Relaxed crystal structures

Sr2PuRuO6 (I4/m), relaxed in r2SCAN:
{"group": "I4/m", "cell": {"a": 5.756, "c": 8.374}, "sites": [["Sr", "4d", 0, 0.5, 0.25], ["Pu", "2a", 0, 0, 0], ["Ru", "2b", 0, 0, 0.5], ["O", "4e", 0, 0, 0.2588], ["O", "8h", 0.204, 0.3216, 0]]}

Sr2BiTaO6 (I4/m), relaxed in r2SCAN:
{"group": "I4/m", "cell": {"a": 5.874, "c": 8.572}, "sites": [["Sr", "4d", 0, 0.5, 0.25], ["Bi", "2a", 0, 0, 0], ["Ta", "2b", 0, 0, 0.5], ["O", "4e", 0, 0, 0.2681], ["O", "8h", 0.1992, 0.3441, 0]]}

Sr2GdTaO6 (I4/m), relaxed in r2SCAN:
{"group": "I4/m", "cell": {"a": 5.83, "c": 8.476}, "sites": [["Sr", "4d", 0, 0.5, 0.25], ["Gd", "2a", 0, 0, 0], ["Ta", "2b", 0, 0, 0.5], ["O", "4e", 0, 0, 0.2651], ["O", "8h", 0.2017, 0.3336, 0]]}

Sr2GdTaO6 (I4/m), relaxed in HSE06:
{"group": "I4/m", "cell": {"a": 5.832, "c": 8.462}, "sites": [["Sr", "4d", 0, 0.5, 0.25], ["Gd", "2a", 0, 0, 0], ["Ta", "2b", 0, 0, 0.5], ["O", "4e", 0, 0, 0.2652], ["O", "8h", 0.2025, 0.3335, 0]]}

Sr2TaSbO6 (I4/m), relaxed in r2SCAN:
{"group": "I4/m", "cell": {"a": 5.82, "c": 8.475}, "sites": [["Sr", "4d", 0, 0.5, 0.25], ["Sb", "2a", 0, 0, 0], ["Ta", "2b", 0, 0, 0.5], ["O", "4e", 0, 0, 0.2651], ["O", "8h", 0.2, 0.336, 0]]}

TlSr2TaO6 (I4/m), relaxed in r2SCAN:
{"group": "I4/m", "cell": {"a": 5.773, "c": 8.405}, "sites": [["Sr", "4d", 0, 0.5, 0.25], ["Tl", "2a", 0, 0, 0], ["Ta", "2b", 0, 0, 0.5], ["O", "4e", 0, 0, 0.2643], ["O", "8h", 0.2013, 0.3305, 0]]}

Sr2LaTaO6 (I4/m), relaxed in r2SCAN:
{"group": "I4/m", "cell": {"a": 5.93, "c": 8.652}, "sites": [["Sr", "4d", 0, 0.5, 0.25], ["La", "2a", 0, 0, 0], ["Ta", "2b", 0, 0, 0.5], ["O", "4e", 0, 0, 0.2695], ["O", "8h", 0.1994, 0.3492, 0]]}

Ba2LaTaO6 (I4/m), relaxed in r2SCAN:
{"group": "I4/m", "cell": {"a": 6.079, "c": 8.758}, "sites": [["Ba", "4d", 0, 0.5, 0.25], ["La", "2a", 0, 0, 0], ["Ta", "2b", 0, 0, 0.5], ["O", "4e", 0, 0, 0.2713], ["O", "8h", 0.2215, 0.3248, 0]]}

Ba2SrTaO6 (I4/m), relaxed in r2SCAN:
{"group": "I4/m", "cell": {"a": 6.079, "c": 8.848}, "sites": [["Ba", "4d", 0, 0.5, 0.25], ["Sr", "2a", 0, 0, 0], ["Ta", "2b", 0, 0, 0.5], ["O", "4e", 0, 0, 0.2746], ["O", "8h", 0.2143, 0.3406, 0]]}
